Relaxed crystal structures

Cs2Si2Se5 (C2/c), relaxed in r2SCAN+rVV10:
{"group": "C2/c", "cell": {"a": 16.11, "b": 16.287, "c": 9.711, "beta": 107.66}, "sites": [["Cs", "8f", 0.135, 0.0704, 0.1424], ["Cs", "8f", 0.1517, 0.3638, 0.3802], ["Si", "8f", 0.0634, 0.2049, 0.6217], ["Si", "8f", 0.1059, 0.3682, 0.8994], ["Se", "4e", 0, 0.5494, 0.25], ["Se", "4e", 0, 0.8815, 0.25], ["Se", "8f", 0.0442, 0.2833, 0.0313], ["Se", "8f", 0.114, 0.1309, 0.4777], ["Se", "8f", 0.1715, 0.2842, 0.7698], ["Se", "8f", 0.2054, 0.4411, 0.0525]]}

K2Th2Se5 (Cmce), relaxed in r2SCAN+rVV10:
{"group": "Cmce", "cell": {"a": 15.835, "b": 8.144, "c": 8.15}, "sites": [["K", "8d", 0.2047, 0, 0], ["Th", "8f", 0, 0.1627, 0.3372], ["Se", "4a", 0, 0, 0], ["Se", "16g", 0.1174, 0.1454, 0.6451]]}

K2Th2Se5 (Cmcm), relaxed in r2SCAN+rVV10:
{"group": "Cmcm", "cell": {"a": 4.281, "b": 15.234, "c": 17.881}, "sites": [["K", "4a", 0, 0, 0], ["K", "4c", 0, 0.5174, 0.25], ["Th", "8f", 0, 0.2699, 0.1108], ["Se", "4c", 0, 0.1802, 0.25], ["Se", "8f", 0, 0.3432, 0.5477], ["Se", "8f", 0, 0.1131, 0.6468]]}

Li2B2Se5 (C2/c), relaxed in r2SCAN+rVV10:
{"group": "C2/c", "cell": {"a": 10.644, "b": 5.295, "c": 12.408, "beta": 109.82}, "sites": [["Li", "8f", 0.1259, 0.0182, 0.4338], ["B", "8f", 0.1409, 0.4465, 0.7075], ["Se", "4e", 0, 0.7584, 0.25], ["Se", "8f", 0.0654, 0.3367, 0.0607], ["Se", "8f", 0.2444, 0.3208, 0.3398]]}

Li2B2Se5 (Cmcm), relaxed in r2SCAN+rVV10:
{"group": "Cmcm", "cell": {"a": 16.957, "b": 6.697, "c": 7.173}, "sites": [["Li", "8e", 0.2297, 0, 0], ["B", "8g", 0.0873, 0.3676, 0.25], ["Se", "4c", 0, 0.1802, 0.25], ["Se", "8g", 0.0698, 0.6521, 0.25], ["Se", "8g", 0.196, 0.2748, 0.25]]}
